Relaxed structures: GaVO4

In GaVO4, every V atom was replaced by P, As or Nb. Each began in the structure of GaVO4, and the atoms and the lattice relaxed within its symmetry.

GaVO4 (I-4), relaxed in LDA (ABINIT):
{"group": "I-4", "cell": {"a": 5.45, "c": 7.997}, "sites": [["Ga", "2a", 0, 0, 0], ["O", "8g", 0.0799, 0.2586, 0.8709], ["V", "2d", 0, 0.5, 0.75]]}

GaVO4 (I-4), relaxed in BLYP (SIESTA):
{"group": "I-4", "cell": {"a": 5.448, "c": 8.206}, "sites": [["Ga", "2a", 0, 0, 0], ["O", "8g", 0.1074, 0.2609, 0.8699], ["V", "2d", 0, 0.5, 0.75]]}

GaPO4 (I-4), relaxed in LDA (ABINIT):
{"group": "I-4", "cell": {"a": 4.847, "c": 7.347}, "sites": [["Ga", "2a", 0, 0, 0], ["O", "8g", 0.1394, 0.2786, 0.8657], ["P", "2d", 0, 0.5, 0.75]]}

GaPO4 (I-4), relaxed in BLYP (SIESTA):
{"group": "I-4", "cell": {"a": 4.975, "c": 7.506}, "sites": [["Ga", "2a", 0, 0, 0], ["O", "8g", 0.1473, 0.2813, 0.8659], ["P", "2d", 0, 0.5, 0.75]]}

GaAsO4 (I-4), relaxed in LDA (ABINIT):
{"group": "I-4", "cell": {"a": 5.023, "c": 7.398}, "sites": [["As", "2d", 0, 0.5, 0.75], ["Ga", "2a", 0, 0, 0], ["O", "8g", 0.1567, 0.2663, 0.873]]}

GaAsO4 (I-4), relaxed in BLYP (SIESTA):
{"group": "I-4", "cell": {"a": 5.197, "c": 7.653}, "sites": [["As", "2d", 0, 0.5, 0.75], ["Ga", "2a", 0, 0, 0], ["O", "8g", 0.1626, 0.2663, 0.8732]]}

GaNbO4 (I-4), relaxed in BLYP (SIESTA):
{"group": "I-4", "cell": {"a": 5.941, "c": 8.551}, "sites": [["Ga", "2a", 0, 0, 0], ["Nb", "2d", 0, 0.5, 0.75], ["O", "8g", 0.061, 0.2499, 0.875]]}

GaAsO4 (I-4), held on the lattice of GaVO4, relaxed in PBEsol (VASP) (doubtful):
{"group": "I-4", "cell": {"a": 5.506, "c": 8.072}, "sites": [["As", "2d", 0, 0.5, 0.75], ["Ga", "2a", 0, 0, 0], ["O", "8g", 0.0935, 0.2611, 0.8698]]}

GaAsO4 (I-4), held on the lattice of GaVO4, relaxed in LDA (ABINIT):
{"group": "I-4", "cell": {"a": 5.442, "c": 7.994}, "sites": [["As", "2d", 0, 0.5, 0.75], ["Ga", "2a", 0, 0, 0], ["O", "8g", 0.0887, 0.2611, 0.8696]]}

GaAsO4 (I-4), held on the lattice of GaVO4, relaxed in HSE06 (VASP):
{"group": "I-4", "cell": {"a": 5.564, "c": 8.057}, "sites": [["As", "2d", 0, 0.5, 0.75], ["Ga", "2a", 0, 0, 0], ["O", "8g", 0.0742, 0.2622, 0.8694]]}

GaAsO4 (I-4), held on the lattice of GaVO4, relaxed in BLYP (SIESTA):
{"group": "I-4", "cell": {"a": 5.446, "c": 8.206}, "sites": [["As", "2d", 0, 0.5, 0.75], ["Ga", "2a", 0, 0, 0], ["O", "8g", 0.127, 0.2626, 0.8701]]}
